Relaxed surfaces of LaGaGeO5 (Pbam)

Miller indices refer to the conventional cell with roughly a = 7.6 Å, b = 8.6 Å, c = 5.8 Å. A slab's termination, or an adsorbate's site, needn't be the most stable one. Unless it was free, the lattice is the bulk crystal's, which may come from another functional.

A (021) slab (12 Ga, 12 Ge, 12 La and 60 O atoms), relaxed in r2SCAN:
96
Lattice="7.577 0 0 0 14.5254 0 0 0 25.3823" pbc="T T F"
O 3.01 1.463 7.658
O 0.779 8.725 7.658
O 7.067 2.902 7.781
O 4.299 10.165 7.781
O 0.846 5.522 7.877
O 2.942 12.784 7.877
Ge 1.135 7.178 8.29
Ge 2.654 14.44 8.29
La 2.613 3.688 8.395
La 1.176 10.95 8.395
O 4.459 5.075 8.559
O 2.881 7.224 8.633
O 6.906 12.338 8.559
O 0.908 14.487 8.633
Ga 7.555 1.537 8.764
Ga 3.811 8.8 8.764
La 6.511 4.518 9.211
La 4.855 11.78 9.211
O 6.208 0.563 9.672
O 5.157 7.826 9.672
O 0.247 7.125 9.901
O 3.542 14.388 9.901
O 1.036 2.499 9.983
Ga 3.85 6.235 10.013
O 2.752 9.762 9.983
Ga 7.515 13.498 10.013
O 4.472 2.788 10.168
O 6.894 10.051 10.168
Ge 4.719 1.095 10.446
Ge 6.646 8.357 10.446
O 2.528 4.906 10.536
O 1.26 12.169 10.536
O 5.017 5.412 11.294
O 6.349 12.674 11.294
O 0.722 0.298 11.539
O 3.066 7.561 11.539
Ga 3.791 3.936 11.697
Ga 7.574 11.198 11.697
Ge 0.922 2.126 11.783
Ge 2.866 9.389 11.783
O 7.531 3.75 11.917
O 3.835 11.013 11.917
O 4.674 0.607 12.13
La 1.025 6.079 12.13
O 6.692 7.87 12.13
La 2.764 13.342 12.13
O 2.616 2.458 12.28
O 1.172 9.72 12.28
O 4.961 3.193 13.102
O 6.405 10.455 13.102
O 2.903 5.044 13.252
La 4.813 6.834 13.252
O 0.885 12.306 13.252
La 6.552 14.096 13.252
O 0.046 1.9 13.465
O 3.742 9.163 13.465
Ge 6.655 3.524 13.6
Ge 4.711 10.787 13.6
Ga 3.786 1.715 13.685
Ga 0.003 8.977 13.685
O 6.855 5.352 13.843
O 4.511 12.615 13.843
O 2.56 0.239 14.088
O 1.228 7.501 14.088
O 5.049 0.744 14.846
O 6.317 8.007 14.846
Ge 2.858 4.556 14.937
Ge 0.931 11.818 14.937
O 3.106 2.862 15.215
O 0.683 10.125 15.215
O 6.541 3.151 15.399
Ga 0.062 6.678 15.369
O 4.825 10.414 15.399
Ga 3.727 13.94 15.369
O 4.035 5.788 15.481
O 7.33 13.051 15.481
O 1.369 5.087 15.71
O 2.42 12.35 15.71
La 1.066 1.133 16.171
La 2.722 8.395 16.171
Ga 0.022 4.113 16.618
Ga 3.767 11.376 16.618
O 6.669 5.689 16.749
O 4.696 12.952 16.749
O 3.118 0.575 16.823
O 0.671 7.838 16.823
La 4.964 1.963 16.987
La 6.401 9.225 16.987
Ge 4.923 5.735 17.092
Ge 6.442 12.998 17.092
O 6.731 0.129 17.506
O 4.635 7.391 17.506
O 0.51 2.748 17.602
O 3.278 10.011 17.602
O 4.567 4.188 17.724
O 6.798 11.45 17.724

A (201) slab (16 Ga, 16 Ge, 16 La and 80 O atoms), relaxed in r2SCAN:
128
Lattice="8.6618 0 0 0 13.9058 0 0 0 28.5379" pbc="T T F"
O 6.755 5.759 7.724
O 6.237 12.712 7.724
O 4.646 1.456 8.501
O 8.287 3.053 8.508
La 6.095 3.692 8.492
O 8.347 8.409 8.501
O 4.706 10.005 8.508
La 6.898 10.644 8.492
Ge 7.444 6.923 8.8
Ge 5.549 13.876 8.8
O 3.246 6.871 8.933
O 1.085 13.824 8.933
Ga 8.619 1.331 9.115
Ga 4.374 8.284 9.115
O 6.954 0.72 9.621
O 6.039 7.673 9.621
O 2.017 4.364 9.864
O 2.314 11.317 9.864
O 8.247 5.893 10.026
O 4.745 12.846 10.026
O 4.496 4.387 10.195
O 8.497 11.339 10.195
La 3.002 2.116 10.322
Ga 0.175 4.008 10.271
Ge 3.031 5.769 10.331
La 1.329 9.069 10.322
Ga 4.156 10.961 10.271
Ge 1.3 12.722 10.331
O 0.565 2.127 10.713
O 3.766 9.08 10.713
O 6.808 3.686 10.881
O 6.185 10.639 10.881
O 1.816 6.81 11.278
O 2.515 13.763 11.278
O 4.798 1.401 11.69
Ge 5.546 4.791 11.727
O 4.242 6.203 11.725
O 8.195 8.354 11.69
Ge 7.447 11.744 11.727
O 0.089 13.156 11.725
La 7.176 1.41 11.924
Ga 8.621 6.409 11.898
La 5.816 8.362 11.924
Ga 4.371 13.362 11.898
O 0.519 4.551 12.143
O 3.812 11.504 12.143
O 6.725 6.011 12.414
O 6.267 12.964 12.414
O 2.501 2.477 12.82
O 1.829 9.43 12.82
O 4.977 3.861 13.176
O 8.016 10.814 13.176
Ga 4.322 2.01 13.513
Ge 1.227 3.635 13.477
Ga 0.009 8.963 13.513
Ge 3.104 10.588 13.477
La 1.566 0.168 13.563
La 2.765 7.121 13.563
O 3.956 0.101 13.728
O 0.077 2.172 13.702
O 0.375 7.054 13.728
O 4.254 9.125 13.702
O 6.237 1.67 14.222
O 6.756 8.623 14.222
O 2.425 4.739 14.315
O 1.906 11.692 14.315
O 8.585 4.237 14.836
O 4.706 6.307 14.81
O 4.408 11.19 14.836
O 8.287 13.26 14.81
Ga 4.34 4.398 15.025
La 7.096 6.241 14.975
Ga 8.653 11.351 15.025
La 5.897 13.194 14.975
Ge 7.434 2.773 15.061
Ge 5.558 9.726 15.061
O 3.685 2.548 15.362
O 0.646 9.501 15.362
O 6.16 3.932 15.718
O 6.832 10.885 15.718
O 1.936 0.398 16.124
O 2.394 7.351 16.124
O 8.143 1.857 16.395
O 4.85 8.81 16.395
Ga 0.04 0 16.64
La 1.485 4.999 16.614
Ga 4.29 6.952 16.64
La 2.845 11.952 16.614
O 4.42 0.206 16.813
Ge 3.116 1.618 16.811
O 3.864 5.008 16.848
O 8.573 7.159 16.813
Ge 1.215 8.571 16.811
O 0.467 11.961 16.848
O 6.147 6.551 17.26
O 6.846 13.504 17.26
O 1.854 2.722 17.657
O 2.477 9.675 17.657
O 8.097 4.281 17.825
O 4.896 11.234 17.825
Ge 5.631 0.64 18.207
La 5.66 4.292 18.216
Ge 7.362 7.593 18.207
La 7.333 11.245 18.216
O 4.166 2.022 18.343
Ga 8.487 2.4 18.267
O 0.165 8.975 18.343
Ga 4.506 9.353 18.267
O 0.415 0.515 18.512
O 3.916 7.468 18.512
O 6.645 2.045 18.674
O 6.348 8.998 18.674
O 1.708 5.688 18.917
O 2.623 12.641 18.917
Ga 0.043 5.077 19.422
Ga 4.288 12.03 19.422
O 7.577 6.49 19.605
O 5.416 13.443 19.605
Ge 3.113 6.439 19.738
Ge 1.218 13.392 19.738
La 2.567 2.717 20.046
O 0.375 3.356 20.029
O 4.016 4.952 20.037
La 1.764 9.67 20.046
O 3.956 10.309 20.029
O 0.315 11.905 20.037
O 1.906 0.65 20.814
O 2.424 7.603 20.814

A (121) slab (16 Ga, 16 Ge, 16 La and 80 O atoms), relaxed in r2SCAN:
128
Lattice="9.5604 0 0 -2.4498 12.666 0 0 0 28.6592" pbc="T T F"
O 3.231 12.478 8.131
O -0.557 4.406 8.358
O 2.366 4.249 8.618
O 5.336 8.017 8.632
O 0.127 8.275 8.618
O -1.808 11.575 8.62
O 5.775 5.01 8.763
O 7.795 1.572 8.863
La 7.444 8.859 8.891
Ga 3.975 5.008 9.056
O 2.895 1.218 9.209
Ga 2.677 11.213 9.232
La 5.425 1.677 9.347
Ge 8.664 3.019 9.267
La 0.769 6.088 9.356
O 0.81 11.127 9.441
Ge -0.474 12.378 9.425
O 2.754 9.381 9.508
O 3.329 6.608 9.782
Ge 4.172 8.295 9.891
Ga 2.352 2.919 10.042
O 7.914 6.667 9.98
Ga 0.785 9.26 10.045
Ge 6.815 5.341 10.148
La 5.899 12.16 10.128
O 0.507 2.479 10.215
O 4.07 3.673 10.439
O 7.466 3.679 10.473
O 5.402 9.756 10.506
O 3.411 12.19 10.686
O -0.982 9.527 10.933
O -1.309 12.648 10.978
O 0.965 7.892 11.341
O 1.342 5.006 11.488
O 4.154 8.068 11.724
O 6.094 5.442 11.774
O 8.161 1.065 11.91
O 4.988 1.483 12.01
O 2.291 2.37 12.047
Ga 0.462 1.755 12.055
Ga -0.816 7.989 12.096
O 1.635 10.771 12.084
La 3.688 5.51 12.158
Ge 5.514 9.341 12.333
Ge 2.545 12.303 12.311
O 6.824 8.111 12.549
O 6.346 10.978 12.507
La 6.871 3.022 12.791
O -0.899 6.191 12.79
La -0.745 11.204 12.769
O -0.207 3.348 13.011
Ge 0.488 5.061 13.06
Ge 3.565 2.058 13.238
La 2.218 8.741 13.297
O 3.871 12.03 13.446
O 3.579 0.214 13.477
O 4.512 3.582 13.51
Ga 6.814 6.372 13.456
Ga 5.747 12.568 13.504
O 0.46 0.602 13.618
O 1.926 6.22 13.709
O -0.263 8.881 13.748
O 4.572 9.397 13.903
O 5.013 6.317 14.162
O 6.997 4.711 14.497
O 7.438 1.632 14.757
O 2.713 2.147 14.911
O 0.524 4.808 14.95
O 1.99 10.426 15.041
O 7.498 7.446 15.149
Ga 5.197 4.656 15.203
O -1.129 10.815 15.182
Ga 3.813 11.126 15.155
O 5.689 11.664 15.213
La 0.232 2.287 15.362
Ge -1.115 8.97 15.421
Ge 1.962 5.967 15.599
O 2.657 7.68 15.648
O 3.349 4.837 15.869
La 5.139 8.006 15.868
La 0.745 12.49 15.89
O 5.186 2.917 16.11
O 5.664 0.05 16.152
Ge 6.497 1.687 16.326
Ge 7.015 11.391 16.348
La 8.323 5.519 16.501
O 0.815 0.257 16.575
Ga 3.266 3.039 16.563
O 0.159 8.658 16.613
Ga 1.988 9.273 16.604
O 7.022 9.545 16.649
O 3.849 9.963 16.749
O 7.857 2.96 16.935
O 5.916 5.587 16.886
O 1.107 6.022 17.172
O 1.485 3.136 17.318
O 3.432 1.501 17.727
O 1.309 11.046 17.681
O 6.149 11.504 17.973
O 6.608 1.272 18.153
O 4.544 7.349 18.186
O 7.94 7.355 18.22
O 1.942 8.55 18.444
Ge 5.195 5.688 18.511
La 3.661 11.534 18.532
Ga 1.664 1.768 18.614
Ga 0.098 8.109 18.618
O 4.096 4.361 18.679
Ge 7.839 2.733 18.768
O 8.682 4.42 18.878
O -0.304 1.647 19.151
Ge 0.474 11.316 19.234
O -0.81 12.567 19.218
La 1.681 4.94 19.304
La 6.585 9.352 19.312
Ge 3.346 8.009 19.392
Ga 6.884 12.481 19.427
O -0.445 9.81 19.451
Ga 8.036 6.02 19.603
La 4.567 2.169 19.768
O 4.216 9.457 19.796
O 6.235 6.018 19.896
O 2.323 2.754 20.041
O 6.674 3.011 20.027
O 0.084 6.779 20.041
O 1.808 12.119 20.039
O 3.007 6.622 20.301
O 6.33 11.216 20.528

A (211) slab (16 Ga, 16 Ge, 16 La and 80 O atoms), relaxed in r2SCAN:
128
Lattice="10.4411 0 0 3.9303 12.2874 0 0 0 26.937" pbc="T T F"
O 5.152 3.894 7.944
O 1.413 2.33 8.044
O 8.277 10.211 7.996
O 8.263 6.74 8.123
O 4.388 0.972 8.156
O 7.438 1.207 8.235
Ga 6.53 2.799 8.288
O 11.69 7.061 8.252
O 8.096 3.872 8.364
O 5.3 10.116 8.431
Ga 8.654 8.473 8.556
Ge 2.883 1.612 8.735
La 1.688 4.891 8.675
La 5.394 7.435 8.85
O 3.373 8.595 8.896
La 9.923 11.749 8.876
La 9.602 2.057 9.156
Ge 8.212 5.396 9.315
Ga 6.905 10.591 9.307
O 3.662 5.816 9.447
Ge 11.978 8.392 9.363
Ge 3.81 10.301 9.396
O 10.166 8.858 9.542
O 2.361 0.131 9.64
O 12.298 10.257 9.601
O 3.228 2.997 9.82
Ga 4.792 4.242 9.758
O 9.948 4.649 9.794
O 7.202 8.684 9.818
O 14.046 12.05 9.829
O 6.449 5.556 9.863
O 6.118 2.87 10.217
O 8.249 10.99 10.819
O 12.325 7.636 10.95
O 8.597 6.178 11.024
O 0.691 2.034 11.11
O 4.897 10.279 11.067
Ga 1.173 0.132 11.159
O 6.284 0.252 11.294
O 11.991 5 11.258
Ga 3.184 6.242 11.339
O 8.399 1.702 11.434
O 4.713 7.51 11.361
Ge 10.206 5.318 11.575
Ge 6.621 2.089 11.699
O 4.341 4.71 11.665
La 8.803 8.631 11.671
La 12.381 11.416 11.855
La 2.666 2.981 12.15
Ge 8.467 12.262 12.125
La 6.355 5.806 12.334
O 2.733 0.328 12.364
Ge 4.828 9.019 12.375
O 10.799 9.649 12.36
O 4.893 1.78 12.503
O 10.429 0.152 12.719
Ga 9.925 2.059 12.659
O 9.619 4.009 12.671
O 10.421 6.759 12.689
Ga 11.939 8.072 12.761
O 3.076 9.325 12.8
O 6.853 3.413 12.95
O 6.571 8.342 12.87
O 2.857 6.699 13.284
O 8.934 11.474 13.653
O 1.008 2.472 13.987
O 8.715 8.848 14.137
O 5.22 9.831 14.067
O 7.873 5.734 14.218
Ga 10.293 10.101 14.176
O 11.811 11.414 14.248
O 8.683 1.876 14.266
Ga 8.376 3.826 14.278
O 2.968 4.105 14.434
La 1.506 0.08 14.603
O 5.128 5.557 14.573
O 11.433 8.524 14.577
Ge 6.964 9.154 14.562
La 5.195 2.904 14.787
Ge 3.325 5.91 14.812
La 9.851 6.756 15.082
Ge 1.24 3.797 15.238
O 3.52 1.175 15.272
La 13.429 9.541 15.266
Ge 8.096 0.567 15.362
O 9.902 4.183 15.503
O 12.018 5.633 15.643
O 7.078 10.662 15.576
Ga 8.607 11.931 15.598
O 6.311 0.886 15.679
O 7.169 3.851 15.827
Ga 6.688 5.754 15.778
O 6.894 7.894 15.87
O 13.635 11.995 15.913
O 9.907 10.537 15.987
O 3.542 7.183 16.118
O 1.743 3.015 16.72
O 1.412 0.329 17.074
O 8.354 1.237 17.143
O 4.632 2.889 17.117
O 8.186 6.122 17.108
O 4.589 9.489 17.119
Ga 3.068 1.644 17.179
O 5.5 5.754 17.297
O 9.934 7.915 17.336
O 12.066 9.315 17.395
O 4.198 0.07 17.491
Ge 7.981 7.872 17.541
Ge 10.09 0.49 17.622
Ga 4.886 7.582 17.63
Ge 10.254 9.781 17.574
La 8.699 3.828 17.781
O 8.418 9.578 18.041
La 12.309 6.424 18.061
La 6.397 10.738 18.087
Ge 4.978 4.273 18.203
La 6.172 0.994 18.262
Ga 3.137 9.7 18.381
O 6.491 8.057 18.506
O 10.206 2.014 18.573
Ga 1.331 3.086 18.649
O 10.863 4.678 18.702
O 10.542 11.112 18.685
O 3.473 4.913 18.781
O 13.969 11.433 18.814
O 6.447 3.555 18.893
O 3.514 7.962 18.941
O 2.708 1.992 18.993
